Relaxed crystal structures

IrZn4C3 (P-3m1), relaxed in r2SCAN:
{"group": "P-3m1", "cell": {"a": 4.238, "c": 13.745}, "sites": [["Ir", "2d", "1/3", "2/3", 0.3345], ["Zn", "2c", 0, 0, 0.2363], ["Zn", "2c", 0, 0, 0.4097], ["Zn", "2d", "1/3", "2/3", 0.5328], ["Zn", "2d", "1/3", "2/3", 0.7266], ["C", "6g", 0.3333, 0, 0]]}

IrZn4C3 (P-3), relaxed in r2SCAN:
{"group": "P-3", "cell": {"a": 4.252, "c": 62.957}, "sites": [["C", "6g", 0.3333, 0, 0], ["C", "2c", 0, 0, 0.0559], ["C", "2d", "1/3", "2/3", 0.0559], ["C", "2d", "2/3", "1/3", 0.0559], ["C", "6g", 0.3333, 0, 0.0559], ["C", "6g", 0.3334, 0, 0.1119], ["C", "6g", 0.6667, 0, 0.1119], ["Zn", "2d", "2/3", "1/3", 0.1644], ["Zn", "2d", "1/3", "2/3", 0.1714], ["Ir", "2c", 0, 0, 0.1851], ["Zn", "2d", "2/3", "1/3", 0.2025], ["Zn", "2d", "1/3", "2/3", 0.213], ["Zn", "2c", 0, 0, 0.2274], ["Zn", "2d", "2/3", "1/3", 0.2437], ["Ir", "2d", "1/3", "2/3", 0.2559], ["Zn", "2c", 0, 0, 0.2684], ["Zn", "2d", "2/3", "1/3", 0.2838], ["Zn", "2d", "1/3", "2/3", 0.2979], ["Zn", "2c", 0, 0, 0.3128], ["Ir", "2d", "2/3", "1/3", 0.3256], ["Zn", "2d", "1/3", "2/3", 0.3384], ["Zn", "2c", 0, 0, 0.3533], ["Zn", "2d", "2/3", "1/3", 0.3677], ["Zn", "2d", "1/3", "2/3", 0.3825], ["Ir", "2c", 0, 0, 0.3953], ["Zn", "2d", "2/3", "1/3", 0.4081], ["Zn", "2d", "1/3", "2/3", 0.423], ["Zn", "2c", 0, 0, 0.4374], ["Zn", "2d", "2/3", "1/3", 0.4524], ["Ir", "2d", "1/3", "2/3", 0.4651], ["Zn", "2c", 0, 0, 0.4779], ["Zn", "2d", "2/3", "1/3", 0.4929]]}

IrZn4C3 (P-1), relaxed in r2SCAN:
{"group": "P-1", "cell": {"a": 4.247, "b": 4.882, "c": 39.317, "alpha": 87.21, "beta": 91.48, "gamma": 90}, "sites": [["C", "2i", 0.1666, 0, 0], ["C", "2i", 0.1666, 0.5, 0], ["C", "2i", 0.3334, 0.25, 0], ["C", "2i", 0.3334, 0.75, 0], ["C", "2i", 0.5184, -0.0338, 0.0898], ["C", "2i", 0.1852, -0.0337, 0.0897], ["C", "2i", 0.6853, 0.2163, 0.0897], ["C", "2i", 0.0185, 0.2163, 0.0897], ["C", "2i", 0.5184, 0.4664, 0.0896], ["C", "2i", 0.1853, 0.4663, 0.0897], ["C", "2i", 0.6852, 0.7162, 0.0897], ["C", "2i", 0.0183, 0.7163, 0.0898], ["Zn", "2i", 0.1732, 0.4543, 0.1813], ["Zn", "2i", 0.6727, 0.1789, 0.1786], ["Zn", "2i", 0.1807, 0.973, 0.2114], ["Zn", "2i", 0.6798, 0.6702, 0.2078], ["Ir", "2i", 0.1895, 0.4847, 0.2475], ["Zn", "2i", 0.6894, 0.18, 0.2471], ["Zn", "2i", 0.1969, 0.966, 0.2782], ["Zn", "2i", 0.6974, 0.6497, 0.2802], ["Zn", "2i", 0.2055, 0.4313, 0.3139], ["Ir", "2i", 0.7056, 0.1214, 0.3144], ["Zn", "2i", 0.2137, 0.9414, 0.3483], ["Zn", "2i", 0.7132, 0.6215, 0.3464], ["Ir", "2i", 0.2216, 0.4431, 0.3814], ["Zn", "2i", 0.7216, 0.1336, 0.3812], ["Zn", "2i", 0.2295, 0.9212, 0.4145], ["Zn", "2i", 0.7298, 0.6027, 0.4156], ["Zn", "2i", 0.2377, 0.391, 0.4488], ["Ir", "2i", 0.7377, 0.0792, 0.4485], ["Zn", "2i", 0.2462, 0.9027, 0.4841], ["Zn", "2i", 0.7455, 0.5786, 0.4812]]}

IrZn4 (C2/c), no spin, relaxed in r2SCAN:
{"group": "C2/c", "cell": {"a": 9.136, "b": 4.717, "c": 6.839, "beta": 110.96}, "sites": [["Ir", "4e", 0, 0.1678, 0.25], ["Zn", "8f", 0.7936, 0.8569, 0.3519], ["Zn", "8f", 0.0883, 0.6709, 0.445]]}

IrZn4C3 (P-1), relaxed in r2SCAN:
{"group": "P-1", "cell": {"a": 4.994, "b": 4.864, "c": 38.137, "alpha": 93.78, "beta": 86.88, "gamma": 119.67}, "sites": [["C", "2i", 0.1661, 0.3328, 0], ["C", "2i", 0.6661, 0.3328, 0], ["C", "2i", 0.1661, 0.8328, 0], ["C", "2i", 0.6661, 0.8328, 0], ["C", "2i", -0.0229, 0.0352, 0.093], ["C", "2i", 0.4773, 0.0352, 0.0931], ["C", "2i", -0.023, 0.5347, 0.0931], ["C", "2i", 0.477, 0.5348, 0.0931], ["C", "2i", 0.1449, 0.369, 0.093], ["C", "2i", 0.6448, 0.3692, 0.0931], ["C", "2i", 0.1448, 0.8694, 0.0932], ["C", "2i", 0.6449, 0.8692, 0.0931], ["Zn", "2i", 0.2058, 0.7744, 0.4905], ["Zn", "2i", 0.6735, 0.6928, 0.4757], ["Ir", "2i", 0.1494, 0.2243, 0.4564], ["Zn", "2i", 0.6225, 0.1513, 0.4416], ["Zn", "2i", 0.0838, 0.6863, 0.4243], ["Zn", "2i", 0.5201, 0.5676, 0.4064], ["Zn", "2i", 0.9822, 0.1031, 0.3893], ["Ir", "2i", 0.4563, 0.031, 0.3744], ["Zn", "2i", 0.9309, 0.5612, 0.3551], ["Zn", "2i", 0.4006, 0.4825, 0.3398], ["Zn", "2i", 0.8183, 0.0309, 0.3211], ["Zn", "2i", 0.2855, -0.0532, 0.3076], ["Ir", "2i", 0.7603, 0.4763, 0.2875], ["Zn", "2i", 0.245, 0.4146, 0.2711], ["Zn", "2i", 0.7073, -0.0477, 0.2549], ["Zn", "2i", 0.1498, 0.8462, 0.2415], ["Zn", "2i", 0.6053, 0.3569, 0.2139], ["Ir", "2i", 0.0935, 0.3261, 0.2055], ["Zn", "2i", 0.5885, 0.8277, 0.1859], ["Zn", "2i", 0.0832, 0.813, 0.1767]]}

IrZn4C3 (P-1), relaxed in r2SCAN:
{"group": "P-1", "cell": {"a": 4.252, "b": 4.883, "c": 38.672, "alpha": 86.33, "beta": 91.23, "gamma": 90}, "sites": [["C", "2i", 0.1665, 0, 0], ["C", "2i", 0.1665, 0.5, 0], ["C", "2i", 0.3335, 0.25, 0], ["C", "2i", 0.3335, 0.75, 0], ["C", "2i", 0.5132, -0.0479, 0.0914], ["C", "2i", 0.1803, -0.0477, 0.0913], ["C", "2i", 0.6804, 0.2022, 0.0914], ["C", "2i", 0.0135, 0.2021, 0.0914], ["C", "2i", 0.5135, 0.4524, 0.0914], ["C", "2i", 0.1804, 0.4523, 0.0915], ["C", "2i", 0.6803, 0.7024, 0.0913], ["C", "2i", 0.0132, 0.7025, 0.0914], ["Zn", "2i", 0.1865, 0.4407, 0.1772], ["Zn", "2i", 0.6866, 0.1467, 0.1772], ["Ir", "2i", 0.1929, 0.9326, 0.2089], ["Zn", "2i", 0.6912, 0.6459, 0.2002], ["Zn", "2i", 0.1997, 0.4255, 0.2422], ["Zn", "2i", 0.6999, 0.1137, 0.2437], ["Zn", "2i", 0.2064, 0.9092, 0.2764], ["Ir", "2i", 0.7059, 0.602, 0.2734], ["Zn", "2i", 0.2133, 0.4252, 0.3113], ["Zn", "2i", 0.7128, 0.1025, 0.3092], ["Zn", "2i", 0.2202, 0.9401, 0.3469], ["Zn", "2i", 0.7193, 0.6168, 0.3427], ["Ir", "2i", 0.2265, 0.4384, 0.3797], ["Zn", "2i", 0.7264, 0.1287, 0.3789], ["Zn", "2i", 0.2332, 0.918, 0.4137], ["Zn", "2i", 0.7331, 0.6028, 0.4135], ["Zn", "2i", 0.2399, 0.3925, 0.4483], ["Ir", "2i", 0.7397, 0.0834, 0.4473], ["Zn", "2i", 0.2469, 0.9027, 0.484], ["Zn", "2i", 0.7462, 0.5806, 0.4805]]}

IrZn4C3 (P-1), relaxed in r2SCAN:
{"group": "P-1", "cell": {"a": 4.904, "b": 6.54, "c": 26.414, "alpha": 83.7, "beta": 85.67, "gamma": 78.29}, "sites": [["C", "2i", -0.0228, -0.0303, 0.0676], ["C", "2i", 0.4775, -0.0302, 0.0674], ["C", "2i", 0.144, 0.3034, 0.0674], ["C", "2i", 0.6439, 0.3033, 0.0674], ["C", "2i", 0.3107, 0.6366, 0.0673], ["C", "2i", 0.8106, 0.6366, 0.0674], ["C", "2i", 0.1989, 0.0811, 0.0676], ["C", "2i", 0.6988, 0.0812, 0.0675], ["C", "2i", 0.3656, 0.4147, 0.0673], ["C", "2i", 0.8655, 0.4146, 0.0674], ["C", "2i", 0.5322, 0.7478, 0.0674], ["C", "2i", 0.0322, 0.7477, 0.0674], ["Ir", "2i", 0.4544, 0.8403, 0.4519], ["Zn", "2i", 0.8399, 0.0672, 0.4601], ["Zn", "2i", 0.2725, 0.2369, 0.4638], ["Zn", "2i", 0.7238, 0.4396, 0.4771], ["Zn", "2i", 0.0025, 0.696, 0.4419], ["Ir", "2i", 0.9802, 0.3928, 0.3844], ["Zn", "2i", 0.4325, 0.5357, 0.3947], ["Zn", "2i", 0.7139, 0.793, 0.3612], ["Zn", "2i", 0.1618, -0.0058, 0.3715], ["Zn", "2i", 0.5964, 0.1658, 0.3756], ["Ir", "2i", 0.8892, 0.0596, 0.2865], ["Zn", "2i", 0.2766, 0.2813, 0.2966], ["Zn", "2i", 0.7106, 0.4584, 0.3005], ["Zn", "2i", 0.1359, 0.6632, 0.311], ["Zn", "2i", 0.4542, 0.9012, 0.2791], ["Ir", "2i", 0.395, 0.5962, 0.2257], ["Zn", "2i", 0.8486, 0.7577, 0.2175], ["Zn", "2i", 0.2235, -0.02, 0.1959], ["Zn", "2i", 0.5841, 0.2195, 0.2073], ["Zn", "2i", 1.028, 0.3724, 0.2111]]}

IrZn4C3 (R-3m), relaxed in r2SCAN:
{"group": "R-3m", "cell": {"a": 3.519, "c": 24.702}, "sites": [["Ir", "3a", 0, 0, 0], ["C", "3b", 0, 0, 0.5], ["C", "6c", 0, 0, 0.2885], ["Zn", "6c", 0, 0, 0.4043], ["Zn", "6c", 0, 0, 0.1985]]}

IrZn4C3 (Pc), relaxed in r2SCAN:
{"group": "Pc", "cell": {"a": 4.244, "b": 38.569, "c": 4.885, "beta": 90}, "sites": [["C", "2a", 0.1688, 0, -0.001], ["C", "2a", 0.8357, 0, -0.001], ["C", "2a", 0.3357, 0, 0.249], ["C", "2a", 0.6688, 0, 0.249], ["C", "2a", 0.4997, 0.0913, -0.0001], ["C", "2a", 0.1666, 0.0912, 0], ["C", "2a", 0.6667, 0.0913, 0.2499], ["C", "2a", -0.0001, 0.0913, 0.2497], ["C", "2a", 0.5, 0.0913, 0.5001], ["C", "2a", 0.1667, 0.0914, 0.5], ["C", "2a", 0.6666, 0.0913, 0.75], ["C", "2a", -0.0003, 0.0913, 0.7502], ["Zn", "2a", 0.1577, 0.1766, 0.5309], ["Zn", "2a", 0.6578, 0.1779, 0.2379], ["Ir", "2a", 0.1579, 0.2093, 0.0406], ["Zn", "2a", 0.6579, 0.2, 0.7493], ["Zn", "2a", 0.1582, 0.2411, 0.5535], ["Zn", "2a", 0.6582, 0.245, 0.2447], ["Zn", "2a", 0.1582, 0.2772, 0.0614], ["Ir", "2a", 0.6582, 0.2725, 0.7502], ["Zn", "2a", 0.1582, 0.3085, 0.5794], ["Zn", "2a", 0.6582, 0.312, 0.2501], ["Zn", "2a", 0.1582, 0.3469, 0.0731], ["Zn", "2a", 0.6582, 0.3427, 0.7493], ["Zn", "2a", 0.1582, 0.3775, 0.5587], ["Ir", "2a", 0.6582, 0.3813, 0.2452], ["Zn", "2a", 0.1582, 0.4163, 0.0557], ["Zn", "2a", 0.6582, 0.4111, 0.7421], ["Ir", "2a", 0.1582, 0.4459, 0.5524], ["Zn", "2a", 0.6582, 0.4498, 0.2397], ["Zn", "2a", 0.1582, 0.4844, 0.0511], ["Zn", "2a", 0.6582, 0.4805, 0.7257]]}

IrZn4C3 (P1), relaxed in r2SCAN:
{"group": "P1", "cell": {"a": 4.251, "b": 4.888, "c": 39.036, "alpha": 89.37, "beta": 90.07, "gamma": 90}, "sites": [["C", "1a", 0.1667, 0, 0], ["C", "1a", 0.1667, 0.5, 0], ["C", "1a", 0.3336, 0.25, 0], ["C", "1a", 0.3336, 0.75, 0], ["C", "1a", 0.8336, 0, 0], ["C", "1a", 0.8336, 0.5, 0], ["C", "1a", 0.6667, 0.25, 0], ["C", "1a", 0.6667, 0.75, 0], ["C", "1a", 0.4976, -0.0077, 0.0903], ["C", "1a", 0.1645, -0.0076, 0.0903], ["C", "1a", 0.6646, 0.2424, 0.0902], ["C", "1a", -0.0023, 0.2424, 0.0902], ["C", "1a", 0.4977, 0.4925, 0.0901], ["C", "1a", 0.1646, 0.4924, 0.0902], ["C", "1a", 0.6645, 0.7424, 0.0902], ["C", "1a", -0.0024, 0.7424, 0.0903], ["C", "1a", 0.4966, 0.0078, 0.9097], ["C", "1a", 0.1635, 0.0077, 0.9096], ["C", "1a", 0.6633, 0.2577, 0.9096], ["C", "1a", -0.0036, 0.2578, 0.9096], ["C", "1a", 0.4964, 0.5077, 0.9096], ["C", "1a", 0.1633, 0.5078, 0.9097], ["C", "1a", 0.6635, 0.7577, 0.9097], ["C", "1a", -0.0034, 0.7576, 0.9098], ["Zn", "1a", 0.1317, 0.504, 0.1818], ["Zn", "1a", 0.6318, 0.2273, 0.1799], ["Zn", "1a", 0.1323, 0.0323, 0.2128], ["Zn", "1a", 0.6322, 0.7279, 0.2086], ["Ir", "1a", 0.1328, 0.5536, 0.2483], ["Zn", "1a", 0.6328, 0.2502, 0.2491], ["Zn", "1a", 0.1332, 0.0419, 0.2798], ["Zn", "1a", 0.6332, 0.7268, 0.2814], ["Zn", "1a", 0.1336, 0.5137, 0.3148], ["Ir", "1a", 0.6336, 0.2035, 0.3168], ["Zn", "1a", 0.1339, 0.0308, 0.3502], ["Zn", "1a", 0.6339, 0.7104, 0.348], ["Ir", "1a", 0.1343, 0.5396, 0.3826], ["Zn", "1a", 0.6343, 0.2297, 0.384], ["Zn", "1a", 0.1346, 0.0187, 0.4163], ["Zn", "1a", 0.6347, 0.6996, 0.4179], ["Zn", "1a", 0.135, 0.4894, 0.4504], ["Ir", "1a", 0.635, 0.1808, 0.4513], ["Zn", "1a", 0.1354, 0.0085, 0.4857], ["Zn", "1a", 0.6354, 0.6886, 0.4837], ["Ir", "1a", 0.1358, 0.5171, 0.5182], ["Zn", "1a", 0.6358, 0.2079, 0.519], ["Zn", "1a", 0.1361, -0.0015, 0.5515], ["Zn", "1a", 0.6361, 0.6801, 0.5532], ["Zn", "1a", 0.1364, 0.4701, 0.5857], ["Ir", "1a", 0.6365, 0.1622, 0.5865], ["Zn", "1a", 0.1368, -0.0078, 0.6208], ["Zn", "1a", 0.6368, 0.6708, 0.6189], ["Ir", "1a", 0.1372, 0.4988, 0.6531], ["Zn", "1a", 0.6372, 0.1907, 0.6547], ["Zn", "1a", 0.1375, -0.018, 0.6864], ["Zn", "1a", 0.6376, 0.6661, 0.6883], ["Zn", "1a", 0.1379, 0.4554, 0.7213], ["Ir", "1a", 0.6379, 0.1514, 0.7225], ["Zn", "1a", 0.1383, -0.0241, 0.7547], ["Zn", "1a", 0.6383, 0.6579, 0.7539], ["Zn", "1a", 0.1373, 0.5232, 0.799], ["Zn", "1a", 0.6372, 0.227, 0.7923], ["Zn", "1a", 0.1373, 0.0195, 0.8224], ["Zn", "1a", 0.6373, 0.7424, 0.8223]]}

IrZn4C3 (P-3m1), relaxed in r2SCAN:
{"group": "P-3m1", "cell": {"a": 4.242, "c": 55.584}, "sites": [["Ir", "2c", 0, 0, 0.2046], ["Ir", "2d", "1/3", "2/3", 0.0396], ["Ir", "2d", "1/3", "2/3", 0.1349], ["Ir", "2d", "1/3", "2/3", 0.3187], ["Zn", "2c", 0, 0, 0.0241], ["Zn", "2c", 0, 0, 0.0687], ["Zn", "2c", 0, 0, 0.1127], ["Zn", "2c", 0, 0, 0.1586], ["Zn", "2c", 0, 0, 0.2498], ["Zn", "2c", 0, 0, 0.2942], ["Zn", "2c", 0, 0, 0.3389], ["Zn", "2d", "1/3", "2/3", 0.0885], ["Zn", "2d", "1/3", "2/3", 0.1809], ["Zn", "2d", "1/3", "2/3", 0.2276], ["Zn", "2d", "1/3", "2/3", 0.2736], ["Zn", "2d", "1/3", "2/3", 0.6731], ["Zn", "2d", "1/3", "2/3", 0.7945], ["Zn", "2d", "1/3", "2/3", 0.8662], ["Zn", "2d", "1/3", "2/3", 0.9446], ["Zn", "2d", "1/3", "2/3", 0.9913], ["C", "12j", 0, 0.3333, 0.4664], ["C", "12j", 0, 0.3333, 0.601]]}
